Relaxed structures from a DFT study of N on O's site in amorphous In-Ga-Zn oxide (In:Ga:Zn = 2:3:1)

They can include metastable forms and reference structures, such as a clean host or a free molecule. Learned potentials proposed many of the starting structures, and made any amorphous part.

A periodic cell (Ga36In24NO101Zn12, charge +1), relaxed in r2SCAN:
174
Lattice="13.0269 0 0 0 13.0269 0 0 0 13.0269" pbc="T T T"
O 9.512 1.698 0.025
O 0.77 0.499 0.113
O 6.499 6.322 0.073
Ga 9.525 8.72 0.223
Ga 3.88 9.737 0.194
O 11.222 9.59 0.387
O 3.217 8.009 0.537
Ga 9.928 0.022 0.575
O 5.518 10.649 0.591
O 3.278 0.198 0.77
Ga 1.932 11.96 0.917
In 4.342 3.953 1.034
O 8.443 12.052 0.956
Ga 4.864 12.369 1.101
O 5.981 2.547 1.186
Zn 6.767 9.205 1.241
O 2.454 3.113 1.349
In 9.967 3.341 1.279
O 0.599 6.284 1.278
O 12.059 2.851 1.438
Ga 12.6 4.708 1.364
In 12.708 0.886 1.923
Ga 6.629 6.224 1.904
O 3.368 10.922 1.908
O 9.378 8.135 1.958
O 0.488 11.716 2.098
O 10.763 0.269 2.235
O 10.836 5.08 2.167
Zn 3.869 7.391 2.216
In 12.247 10.028 2.167
O 5.861 7.882 2.38
O 6.037 12.968 2.458
O 5.378 4.985 2.576
O 8.189 5.558 2.554
Ga 7.568 11.862 2.578
Ga 6.665 1.742 2.682
O 8.538 2.439 2.678
Ga 9.81 6.517 2.871
O 0.738 8.884 2.941
Ga 1.747 3.029 3.02
O 2.915 5.93 2.991
O 7.406 10.05 3.031
O 0.513 4.389 3.187
In 0.974 6.761 3.291
O 1.087 1.328 3.374
In 2.35 10.112 3.468
O 10.677 10.274 3.471
Ga 9.082 9.287 3.67
Ga 4.118 4.936 3.942
O 12.001 6.586 3.912
O 3.587 8.477 3.857
In 9.785 1.1 4.016
Zn 5.563 9.204 3.99
O 8.199 12.786 3.977
In 7.96 4.04 4.071
O 6.187 2.716 4.175
O 3.212 3.329 4.179
In 11.788 4.462 4.292
O 9.468 7.599 4.393
O 11.297 2.389 4.64
O 9.811 4.795 4.878
In 1.153 0.161 5.128
Zn 11.418 7.876 5.121
O 4.778 10.624 5.079
O 1.732 11.132 5.095
O 3.327 0.432 5.17
Zn 11.021 11.081 5.203
O 1.563 7.1 5.357
O 8.579 2.292 5.516
O 7.184 5.331 5.461
Ga 3.441 7.531 5.486
O 8.834 10.101 5.482
Ga 3.228 2.192 5.621
O 4.337 5.76 5.568
Ga 4.629 12.312 5.705
O 5.292 8.18 5.842
O 10.027 12.697 5.819
Zn 9.033 6.258 6.015
In 8 12.068 6.005
O 12.544 12.358 6.036
O 6.196 0.159 6.064
O 11.951 9.517 6.056
O 1.46 2.096 6.17
In 6.627 2.191 6.19
Ga 6.253 6.627 6.292
In 10.252 3.149 6.399
O 12.231 4.37 6.574
In 0.861 10.125 6.668
O 4.54 2.658 6.84
O 10.724 7.108 6.784
O 2.855 8.967 6.921
Ga 4.877 9.762 6.936
O 7.773 7.483 6.975
Ga 8.061 9.242 6.959
Ga 1.406 6.501 7.096
O 6.672 10.45 7.135
Ga 11.255 0.072 7.152
Ga 0.68 3.426 7.175
O 2.031 4.754 7.21
In 4.095 4.718 7.499
O 4.295 11.598 7.475
N 2.948 7.557 7.572
O 11.065 1.766 7.75
O 9.445 4.634 7.712
O 5.745 5.858 7.904
In 11.068 8.806 7.958
O 1.307 11.637 8.051
O 8.15 12.616 8.129
O 7.058 2.773 8.174
In 11.282 5.686 8.192
O 0.154 6.752 8.383
O 9.211 9.615 8.366
Zn 6.186 11.848 8.543
O 12.935 9.465 8.649
O 11.231 11.904 8.612
O 2.904 0.953 8.693
Ga 4.535 1.903 8.7
Ga 2.99 12.098 8.668
O 4.907 9.099 8.784
O 0.448 2.88 8.901
Ga 8.218 4.017 8.924
O 5.613 0.583 9.234
O 4.152 3.592 9.268
Ga 3.621 7.894 9.336
Ga 12.922 11.506 9.264
Zn 11.172 2.534 9.508
In 9.262 11.436 9.513
In 7.625 1.135 9.568
Ga 6.323 6.414 9.551
O 10.718 7.368 9.566
Ga 1.458 1.55 9.658
Ga 0.414 7.983 9.764
O 9.216 2.684 9.886
O 11.483 4.633 9.954
O 7.173 7.947 10.124
O 0.397 0.119 10.152
O 7.571 5.215 10.163
O 4.543 6.505 10.243
O 6.831 10.901 10.211
Zn 9.103 8.306 10.264
O 2.144 8.555 10.293
Ga 5.952 9.332 10.334
O 3.171 11.385 10.28
O 1.639 5.397 10.909
O 10.084 10.03 10.871
In 0.152 3.872 11.026
In 3.389 4.286 11.035
Ga 1.943 10.311 10.985
O 0.067 10.666 10.958
O 8.606 12.817 10.954
O 1.851 2.525 11.193
O 11.884 2.159 11.256
O 7.079 2.346 11.297
In 11.246 6.283 11.408
O 12.951 7.57 11.473
Ga 8.831 2.738 11.711
O 4.767 8.925 11.678
Ga 12.559 0.566 11.753
Ga 11.487 10.57 11.887
Zn 8.053 5.803 12.09
O 9.512 7.246 12.091
O 4.282 2.755 12.232
In 7.316 11.587 12.18
Zn 4.825 7.023 12.288
O 11.276 12.374 12.435
Ga 5.845 1.808 12.494
O 5.841 0.007 12.631
O 9.146 4.303 12.597
O 12.213 4.871 12.582
In 1.649 6.697 12.596
O 3.659 5.478 12.778
O 7.951 9.564 12.823
O 2.221 10.514 12.754
Zn 2.499 1.747 12.912

A periodic cell (Ga36In24NO101Zn12, charge +1), relaxed in HSE06:
174
Lattice="13.0269 0 0 0 13.0269 0 0 0 13.0269" pbc="T T T"
O 9.515 1.703 0.028
O 0.763 0.515 0.128
O 6.508 6.342 0.079
Ga 9.52 8.724 0.213
Ga 3.858 9.716 0.203
O 11.214 9.598 0.376
O 3.21 7.974 0.525
Ga 9.941 0.039 0.59
O 5.473 10.636 0.631
O 3.282 0.146 0.774
Ga 1.935 11.915 0.945
O 8.455 12.067 0.947
In 4.346 3.926 1.023
Ga 4.891 12.372 1.08
O 5.982 2.538 1.176
Zn 6.762 9.224 1.248
In 9.955 3.347 1.283
O 0.608 6.258 1.284
O 12.032 2.858 1.437
O 2.482 3.08 1.37
Ga 12.574 4.711 1.37
In 12.705 0.896 1.921
Ga 6.604 6.221 1.905
O 9.368 8.136 1.942
O 3.299 10.859 1.928
O 0.45 11.708 2.067
O 10.768 0.292 2.246
O 10.816 5.096 2.174
Zn 3.861 7.392 2.223
In 12.24 10.021 2.152
O 5.855 7.884 2.385
O 6.056 12.98 2.439
O 5.342 4.986 2.558
O 8.157 5.557 2.568
Ga 7.585 11.874 2.57
Ga 6.671 1.757 2.68
O 8.538 2.454 2.684
Ga 9.764 6.516 2.846
O 0.705 8.862 2.937
Ga 1.745 3.018 3.025
O 2.904 5.939 3.013
O 7.428 10.066 3.019
O 0.498 4.358 3.178
In 0.974 6.745 3.297
O 1.073 1.32 3.379
In 2.309 10.069 3.491
O 10.692 10.268 3.47
Ga 9.091 9.3 3.668
Ga 4.103 4.931 3.942
O 3.579 8.472 3.874
In 9.781 1.114 4.023
O 12.05 6.551 3.962
Zn 5.542 9.199 3.996
O 8.212 12.792 3.972
In 7.968 4.043 4.092
O 6.204 2.719 4.182
O 3.208 3.321 4.185
In 11.789 4.464 4.305
O 9.497 7.606 4.367
O 11.276 2.406 4.646
O 9.812 4.793 4.886
In 1.162 0.161 5.129
Zn 11.432 7.87 5.118
O 4.787 10.621 5.101
O 1.697 11.121 5.089
O 3.327 0.425 5.191
Zn 11.055 11.094 5.194
O 7.194 5.369 5.438
O 1.579 7.092 5.363
O 8.579 2.305 5.519
Ga 3.447 7.511 5.495
O 8.818 10.102 5.473
Ga 3.231 2.188 5.627
O 4.337 5.742 5.569
Ga 4.635 12.308 5.717
O 10.026 12.693 5.816
O 5.283 8.174 5.854
O 6.208 0.152 6.04
Zn 9.039 6.279 5.998
In 8.008 12.064 5.996
O 12.539 12.403 6.016
O 11.971 9.521 6.059
O 1.469 2.1 6.173
In 6.635 2.171 6.191
Ga 6.26 6.633 6.299
In 10.248 3.161 6.4
O 12.241 4.367 6.583
In 0.874 10.114 6.682
O 4.545 2.652 6.845
O 10.731 7.112 6.788
O 2.842 8.97 6.938
Ga 4.883 9.766 6.939
O 7.775 7.499 6.966
Ga 8.065 9.254 6.961
Ga 11.252 0.092 7.138
Ga 1.425 6.501 7.1
O 6.676 10.453 7.139
Ga 0.693 3.431 7.181
O 2.048 4.758 7.23
In 4.108 4.706 7.502
O 4.293 11.605 7.482
N 2.946 7.59 7.56
O 11.043 1.777 7.746
O 9.47 4.632 7.728
O 5.742 5.858 7.9
In 11.078 8.804 7.945
O 1.297 11.637 8.045
O 8.15 12.615 8.118
O 7.093 2.775 8.155
In 11.298 5.693 8.187
O 9.236 9.63 8.348
O 0.167 6.758 8.376
O 12.928 9.468 8.644
Zn 6.194 11.843 8.558
O 11.239 11.93 8.602
O 2.896 0.954 8.709
Ga 4.52 1.899 8.702
Ga 2.979 12.1 8.663
O 4.906 9.118 8.788
O 0.451 2.876 8.9
Ga 8.23 4.023 8.926
O 5.629 0.601 9.21
O 4.149 3.589 9.274
Ga 3.625 7.908 9.323
Ga 12.918 11.515 9.261
In 7.632 1.144 9.548
Zn 11.166 2.549 9.505
Ga 6.324 6.423 9.544
In 9.286 11.453 9.483
O 10.741 7.384 9.56
Ga 1.446 1.55 9.667
Ga 0.418 7.991 9.755
O 9.211 2.694 9.902
O 11.501 4.657 9.953
O 7.178 7.957 10.107
O 0.395 0.118 10.161
O 7.567 5.221 10.152
O 4.553 6.535 10.227
O 6.817 10.899 10.228
Zn 9.115 8.321 10.253
O 2.143 8.574 10.262
Ga 5.947 9.329 10.346
O 3.14 11.401 10.276
O 1.639 5.363 10.95
O 10.076 10.061 10.863
O 0.054 10.666 10.948
O 8.61 12.82 10.914
In 0.136 3.871 11.043
In 3.365 4.232 11.046
Ga 1.933 10.312 10.982
O 11.897 2.159 11.244
O 1.837 2.518 11.203
O 7.078 2.326 11.292
In 11.268 6.306 11.396
O 12.981 7.557 11.464
Ga 8.816 2.733 11.72
O 4.774 8.923 11.695
Ga 12.567 0.573 11.761
Ga 11.477 10.589 11.884
Zn 8.056 5.809 12.087
O 9.529 7.254 12.077
O 4.273 2.71 12.233
In 7.36 11.597 12.159
Zn 4.824 7.006 12.273
O 11.278 12.388 12.44
Ga 5.849 1.791 12.487
O 9.104 4.288 12.623
O 12.192 4.884 12.584
In 1.649 6.669 12.608
O 5.869 13.016 12.623
O 2.215 10.499 12.746
O 3.682 5.436 12.759
O 7.954 9.587 12.828
Zn 2.496 1.714 12.931

A periodic cell (Ga36In24NO101Zn12, net moment 1 μB), relaxed in r2SCAN:
174
Lattice="13.0269 0 0 0 13.0269 0 0 0 13.0269" pbc="T T T"
O 9.504 1.716 0.031
O 0.77 0.543 0.057
O 6.516 6.284 0.132
Ga 9.555 8.75 0.219
Ga 3.867 9.741 0.176
O 11.251 9.623 0.41
O 3.207 8.022 0.548
O 5.537 10.644 0.544
Ga 9.927 0.035 0.562
O 3.268 0.225 0.732
Ga 1.916 11.983 0.855
O 8.44 12.063 0.931
In 4.335 3.949 1.109
Ga 4.835 12.357 1.085
O 6.002 2.572 1.215
Zn 6.788 9.205 1.234
In 9.967 3.361 1.305
O 0.573 6.361 1.336
O 12.042 2.883 1.438
O 2.446 3.114 1.373
Ga 12.622 4.743 1.4
O 3.372 10.956 1.806
In 12.707 0.91 1.88
O 9.367 8.16 1.947
Ga 6.617 6.218 1.968
O 0.449 11.776 1.993
O 10.758 0.292 2.221
O 10.849 5.132 2.18
Zn 3.867 7.366 2.207
In 12.35 10.021 2.199
O 5.883 7.895 2.381
O 6.025 12.977 2.42
O 8.2 5.523 2.517
Ga 7.553 11.877 2.549
Ga 6.676 1.731 2.701
O 8.542 2.46 2.69
O 5.339 5.013 2.652
Ga 9.764 6.534 2.841
Ga 1.744 3.043 3.048
O 2.879 5.934 3.022
O 0.901 8.973 2.982
O 7.445 10.069 3
O 0.498 4.39 3.19
O 1.078 1.339 3.344
In 1.014 6.859 3.345
O 10.744 10.262 3.499
In 2.625 10.23 3.556
Ga 9.11 9.325 3.674
O 3.63 8.435 3.828
O 8.162 12.839 3.939
In 9.786 1.11 4.01
Ga 4.073 4.999 4.036
O 12.089 6.605 3.996
Zn 5.61 9.215 4.012
In 7.937 4.045 4.094
O 6.182 2.706 4.188
O 3.195 3.36 4.228
In 11.777 4.504 4.309
O 9.506 7.623 4.367
O 11.259 2.429 4.633
O 4.646 10.814 4.567
O 9.784 4.825 4.881
O 1.568 11.143 5.003
In 1.149 0.155 5.09
Zn 11.438 7.913 5.14
O 3.322 0.466 5.204
Zn 11.189 11.153 5.163
O 7.155 5.523 5.272
O 8.537 2.309 5.527
O 1.574 7.168 5.507
Ga 3.417 7.686 5.515
O 8.729 10.094 5.468
O 4.307 5.888 5.635
Ga 4.622 12.279 5.605
Ga 3.168 2.227 5.689
O 9.992 12.693 5.793
O 5.327 8.267 5.873
Zn 9.007 6.33 5.963
In 7.997 12.068 5.969
O 12.471 12.484 5.956
O 6.183 0.113 6.055
O 12.009 9.542 6.074
O 1.388 1.999 6.169
In 6.58 2.153 6.202
Ga 6.222 6.645 6.323
In 10.209 3.172 6.396
O 12.147 4.349 6.585
In 1.014 9.957 6.627
O 2.978 9.099 6.723
O 10.697 7.146 6.786
O 4.526 2.691 6.862
O 1.963 4.537 6.949
O 7.763 7.487 7.009
Ga 7.998 9.25 6.971
Ga 11.212 0.095 7.133
Ga 0.573 3.333 7.129
Ga 1.439 6.314 7.137
Ga 4.764 9.666 7.139
O 6.554 10.406 7.15
O 4.264 11.559 7.378
In 4.025 4.82 7.616
O 11.028 1.781 7.747
O 9.414 4.648 7.719
O 5.902 5.736 7.922
In 11.078 8.847 7.949
O 1.261 11.618 7.934
N 3.018 6.686 8.129
O 8.128 12.594 8.114
O 7.068 2.744 8.18
In 11.239 5.708 8.19
O 9.197 9.632 8.346
O 0.146 6.694 8.366
Zn 6.173 11.857 8.506
O 12.98 9.418 8.648
O 11.222 11.887 8.571
Ga 2.938 12.092 8.552
O 2.887 0.942 8.653
Ga 4.516 1.909 8.681
O 0.418 2.872 8.894
Ga 8.208 4.006 8.93
O 4.862 8.898 8.87
O 5.596 0.579 9.205
Ga 12.925 11.482 9.197
O 4.126 3.57 9.302
Zn 11.175 2.553 9.505
In 9.263 11.433 9.5
In 7.607 1.128 9.576
Ga 1.46 1.555 9.638
Ga 6.396 6.376 9.568
O 10.737 7.388 9.567
Ga 3.619 7.713 9.571
Ga 0.405 7.915 9.756
O 9.217 2.67 9.89
O 11.488 4.648 9.961
O 0.39 0.114 10.095
O 7.21 7.936 10.14
O 3.149 11.303 10.127
O 7.646 5.198 10.213
O 6.772 10.886 10.2
Zn 9.129 8.308 10.272
O 4.696 6.378 10.431
O 2.121 8.495 10.355
Ga 5.958 9.289 10.361
O 1.696 5.424 10.904
O 10.1 10.035 10.868
Ga 1.929 10.289 10.929
O 0.06 10.683 10.921
O 8.581 12.798 10.938
In 0.193 3.889 11
In 3.466 4.338 11.079
O 11.9 2.18 11.245
O 1.873 2.536 11.163
O 7.087 2.352 11.317
In 11.239 6.255 11.426
O 12.928 7.55 11.475
Ga 12.559 0.569 11.704
Ga 8.843 2.76 11.711
O 4.742 8.877 11.675
Ga 11.503 10.583 11.889
Zn 8.071 5.81 12.138
O 9.533 7.253 12.112
In 7.284 11.581 12.17
O 4.296 2.788 12.275
Zn 4.853 6.993 12.391
O 11.265 12.395 12.399
Ga 5.853 1.827 12.525
O 5.823 0.022 12.62
O 9.213 4.324 12.591
O 12.33 4.905 12.591
In 1.613 6.688 12.63
O 2.237 10.549 12.681
O 7.966 9.565 12.803
Zn 2.493 1.784 12.901
O 3.621 5.482 12.881

A periodic cell (Ga36In24NO101Zn12, net moment 1 μB), relaxed in HSE06:
174
Lattice="13.0269 0 0 0 13.0269 0 0 0 13.0269" pbc="T T T"
O 9.511 1.713 0.032
O 0.762 0.554 0.069
O 6.531 6.308 0.143
Ga 9.557 8.747 0.216
Ga 3.857 9.721 0.171
O 11.251 9.627 0.401
O 3.204 7.997 0.538
Ga 9.939 0.041 0.573
O 5.51 10.626 0.556
O 3.271 0.19 0.724
Ga 1.92 11.958 0.864
O 8.447 12.075 0.92
In 4.34 3.929 1.104
Ga 4.844 12.342 1.083
O 5.998 2.563 1.21
Zn 6.792 9.22 1.241
In 9.959 3.358 1.305
O 0.574 6.343 1.336
O 12.02 2.884 1.433
O 2.473 3.09 1.395
Ga 12.596 4.745 1.405
O 3.343 10.93 1.814
In 12.707 0.919 1.879
O 9.37 8.156 1.938
Ga 6.599 6.22 1.975
O 0.431 11.77 1.965
O 10.766 0.306 2.228
O 10.83 5.135 2.19
Zn 3.863 7.369 2.214
In 12.348 10.024 2.187
O 5.879 7.901 2.39
O 6.039 12.981 2.408
O 8.174 5.532 2.543
Ga 7.57 11.89 2.541
O 5.301 5.027 2.639
Ga 6.678 1.74 2.701
O 8.541 2.473 2.693
Ga 9.738 6.535 2.831
O 2.859 5.952 3.04
O 0.883 8.972 2.977
O 7.473 10.085 2.986
Ga 1.739 3.038 3.053
O 0.477 4.363 3.177
O 1.063 1.336 3.348
In 1.007 6.867 3.34
O 10.759 10.258 3.499
In 2.61 10.225 3.564
Ga 9.12 9.338 3.673
O 3.615 8.443 3.833
O 8.18 12.847 3.931
In 9.783 1.127 4.01
Ga 4.049 5.006 4.038
O 12.119 6.584 4.024
Zn 5.586 9.215 4.019
In 7.945 4.048 4.112
O 6.199 2.706 4.194
O 3.185 3.363 4.235
In 11.776 4.507 4.317
O 9.525 7.635 4.352
O 11.239 2.445 4.635
O 4.637 10.824 4.562
O 9.787 4.828 4.891
O 1.552 11.149 4.993
In 1.159 0.163 5.092
Zn 11.445 7.906 5.141
O 3.326 0.468 5.217
Zn 11.213 11.158 5.162
O 7.157 5.525 5.279
O 8.538 2.321 5.53
O 1.584 7.153 5.512
Ga 3.41 7.688 5.515
O 8.71 10.106 5.461
O 4.3 5.885 5.636
Ga 4.627 12.278 5.61
Ga 3.173 2.229 5.692
O 10.001 12.694 5.787
O 5.311 8.263 5.878
O 12.479 12.51 5.949
O 6.196 0.109 6.033
Zn 9.008 6.349 5.95
In 8.012 12.079 5.958
O 12.026 9.542 6.078
O 1.396 2.002 6.169
In 6.587 2.143 6.204
Ga 6.222 6.649 6.321
In 10.208 3.181 6.396
O 12.155 4.344 6.587
In 1.019 9.975 6.628
O 2.966 9.108 6.713
O 10.704 7.145 6.792
O 4.532 2.687 6.866
O 1.971 4.532 6.969
O 7.76 7.505 6.984
Ga 7.994 9.266 6.971
Ga 11.216 0.111 7.121
Ga 0.58 3.331 7.134
Ga 1.447 6.306 7.135
Ga 4.752 9.664 7.144
O 6.54 10.398 7.156
O 4.257 11.561 7.378
In 4.03 4.82 7.623
O 11.012 1.789 7.742
O 9.443 4.635 7.742
O 5.892 5.753 7.92
In 11.084 8.839 7.94
O 1.26 11.614 7.941
N 3.021 6.668 8.145
O 8.129 12.585 8.103
O 7.1 2.74 8.167
In 11.255 5.71 8.187
O 9.216 9.645 8.325
O 0.156 6.699 8.36
Zn 6.182 11.848 8.516
O 12.965 9.424 8.646
O 11.231 11.915 8.567
Ga 2.936 12.098 8.553
O 2.883 0.944 8.669
Ga 4.504 1.909 8.68
O 0.415 2.863 8.892
Ga 8.223 4.001 8.938
O 4.852 8.902 8.873
O 5.608 0.592 9.177
Ga 12.922 11.487 9.199
O 4.127 3.571 9.305
Zn 11.17 2.566 9.503
In 9.287 11.445 9.474
In 7.609 1.129 9.562
Ga 1.45 1.556 9.648
Ga 6.395 6.375 9.566
O 10.752 7.396 9.561
Ga 3.625 7.714 9.577
Ga 0.408 7.927 9.744
O 9.212 2.669 9.91
O 11.508 4.668 9.962
O 0.393 0.11 10.107
O 7.213 7.938 10.124
O 3.13 11.319 10.129
O 7.64 5.195 10.207
O 6.749 10.88 10.217
Zn 9.139 8.316 10.268
O 2.122 8.513 10.321
O 4.701 6.383 10.426
Ga 5.953 9.279 10.363
O 1.695 5.394 10.949
O 10.102 10.057 10.853
Ga 1.925 10.291 10.925
O 0.055 10.681 10.917
O 8.573 12.787 10.901
In 0.18 3.886 11.019
In 3.451 4.303 11.087
O 11.914 2.178 11.234
O 1.863 2.535 11.169
O 7.08 2.319 11.317
In 11.267 6.279 11.412
O 12.959 7.54 11.465
Ga 12.564 0.573 11.711
Ga 8.822 2.747 11.725
O 4.74 8.864 11.674
Ga 11.498 10.594 11.885
Zn 8.077 5.812 12.137
O 9.554 7.255 12.101
In 7.305 11.585 12.156
O 4.291 2.76 12.276
Zn 4.859 6.971 12.382
O 11.268 12.402 12.402
Ga 5.847 1.805 12.525
O 5.838 0.002 12.626
O 9.165 4.3 12.62
O 12.303 4.911 12.594
In 1.618 6.665 12.644
O 2.238 10.537 12.675
O 7.978 9.58 12.808
Zn 2.492 1.766 12.914
O 3.641 5.45 12.873

A periodic cell (Ga36In24NO101Zn12, charge -1), relaxed in r2SCAN:
174
Lattice="13.0269 0 0 0 13.0269 0 0 0 13.0269" pbc="T T T"
O 0.776 0.571 0.046
O 9.492 1.748 0.02
O 6.513 6.362 0.127
Ga 9.558 8.783 0.231
Ga 3.872 9.743 0.259
O 11.264 9.638 0.42
Ga 9.917 0.066 0.551
O 3.22 8.01 0.6
O 5.536 10.688 0.632
O 3.25 0.198 0.787
Ga 1.923 11.928 0.91
O 8.424 12.11 0.929
In 4.316 3.983 1.093
Ga 4.85 12.395 1.109
O 5.979 2.591 1.203
In 9.974 3.381 1.297
Zn 6.791 9.239 1.284
O 12.051 2.903 1.426
O 2.437 3.125 1.359
Ga 12.616 4.768 1.413
O 0.595 6.358 1.355
In 12.702 0.919 1.853
O 3.318 10.891 1.876
O 0.387 11.785 1.936
Ga 6.624 6.258 1.962
O 9.405 8.182 1.956
O 10.742 0.343 2.211
O 10.847 5.134 2.189
In 12.369 10.001 2.226
Zn 3.848 7.37 2.287
O 5.876 7.924 2.43
O 6.034 13.02 2.442
O 8.215 5.572 2.51
O 5.37 5.02 2.613
Ga 7.561 11.902 2.559
Ga 6.671 1.782 2.696
O 8.534 2.492 2.686
Ga 9.797 6.563 2.858
Ga 1.747 3.059 3.042
O 2.888 5.848 2.972
O 0.916 8.943 2.991
O 7.492 10.1 3.003
O 0.494 4.397 3.209
O 1.062 1.357 3.323
In 1.051 6.834 3.394
O 10.753 10.303 3.502
Ga 9.128 9.357 3.689
In 2.661 10.132 3.673
O 8.184 12.85 3.95
In 9.78 1.141 4.016
Ga 4.112 4.974 4.015
O 12.067 6.624 3.957
O 3.602 8.311 3.99
In 7.947 4.091 4.084
Zn 5.534 9.108 4.106
O 6.179 2.764 4.181
O 3.199 3.338 4.217
In 11.781 4.518 4.324
O 9.527 7.659 4.38
O 4.666 10.799 4.612
O 11.259 2.44 4.654
O 9.799 4.847 4.888
O 1.438 11.172 4.893
In 1.118 0.178 5.062
Zn 11.479 7.922 5.146
O 3.302 0.469 5.201
O 7.23 5.604 5.248
Zn 11.169 11.187 5.173
O 8.527 2.347 5.519
O 1.509 7.137 5.526
O 8.753 10.115 5.495
O 4.434 5.789 5.597
Ga 4.629 12.312 5.598
Ga 3.148 2.235 5.699
Ga 3.378 7.619 5.835
O 9.983 12.725 5.815
O 6.19 0.154 6.013
Zn 9.023 6.378 5.965
O 5.324 8.267 5.971
In 7.99 12.083 5.981
O 12.467 12.498 5.999
O 11.981 9.571 6.079
O 1.363 1.995 6.163
In 6.568 2.192 6.194
Ga 6.229 6.628 6.338
In 10.192 3.2 6.408
O 12.133 4.359 6.6
O 2.947 9.348 6.594
In 0.969 10.05 6.602
O 10.724 7.164 6.793
O 4.518 2.685 6.863
O 1.951 4.499 6.973
O 7.767 7.51 7.036
Ga 7.978 9.274 6.983
Ga 0.551 3.325 7.136
Ga 4.745 9.752 7.114
O 6.561 10.465 7.132
Ga 11.198 0.115 7.16
Ga 1.448 6.282 7.186
O 4.294 11.656 7.402
In 4.023 4.872 7.605
O 9.411 4.679 7.734
N 3.159 6.826 7.746
O 10.985 1.8 7.768
O 5.98 5.676 7.928
In 11.057 8.876 7.952
O 1.255 11.659 7.952
O 8.121 12.62 8.131
O 7.076 2.765 8.171
In 11.246 5.73 8.206
O 0.164 6.687 8.42
O 9.176 9.654 8.371
Zn 6.163 11.885 8.537
O 11.214 11.905 8.597
Ga 2.935 12.13 8.559
O 2.871 0.982 8.662
Ga 4.505 1.939 8.679
O 12.951 9.451 8.652
O 0.37 2.873 8.902
Ga 8.177 4.055 8.929
O 4.811 9.028 8.869
O 5.592 0.621 9.224
Ga 12.923 11.49 9.22
O 4.13 3.607 9.294
Ga 3.581 7.698 9.307
Zn 11.153 2.588 9.517
In 9.257 11.458 9.522
In 7.607 1.161 9.576
Ga 1.434 1.575 9.642
Ga 6.38 6.407 9.562
O 10.724 7.42 9.573
Ga 0.413 7.958 9.757
O 9.194 2.717 9.901
O 11.472 4.678 9.983
O 0.365 0.135 10.099
O 7.175 7.979 10.132
O 7.629 5.235 10.234
O 6.755 10.906 10.219
O 3.141 11.379 10.154
O 4.646 6.465 10.342
Zn 9.101 8.341 10.273
O 2.159 8.511 10.254
Ga 5.899 9.319 10.37
O 1.656 5.421 10.946
O 10.105 10.062 10.889
Ga 1.977 10.28 10.927
O 0.09 10.689 10.939
In 0.156 3.902 11.04
O 8.565 12.824 10.951
In 3.422 4.329 11.062
O 1.85 2.552 11.166
O 11.874 2.199 11.26
O 7.062 2.38 11.315
In 11.253 6.319 11.426
O 12.959 7.598 11.488
Ga 12.554 0.592 11.71
Ga 8.81 2.805 11.718
O 4.788 8.94 11.772
Ga 11.525 10.598 11.903
Zn 8.066 5.86 12.145
O 9.53 7.294 12.109
In 7.272 11.594 12.184
O 4.26 2.779 12.272
Zn 4.839 7.033 12.338
O 11.26 12.416 12.399
Ga 5.83 1.843 12.517
O 5.806 0.039 12.624
O 9.171 4.353 12.616
O 12.274 4.939 12.61
In 1.637 6.704 12.654
O 2.26 10.533 12.688
O 3.649 5.498 12.827
O 7.962 9.594 12.838
Zn 2.482 1.766 12.914
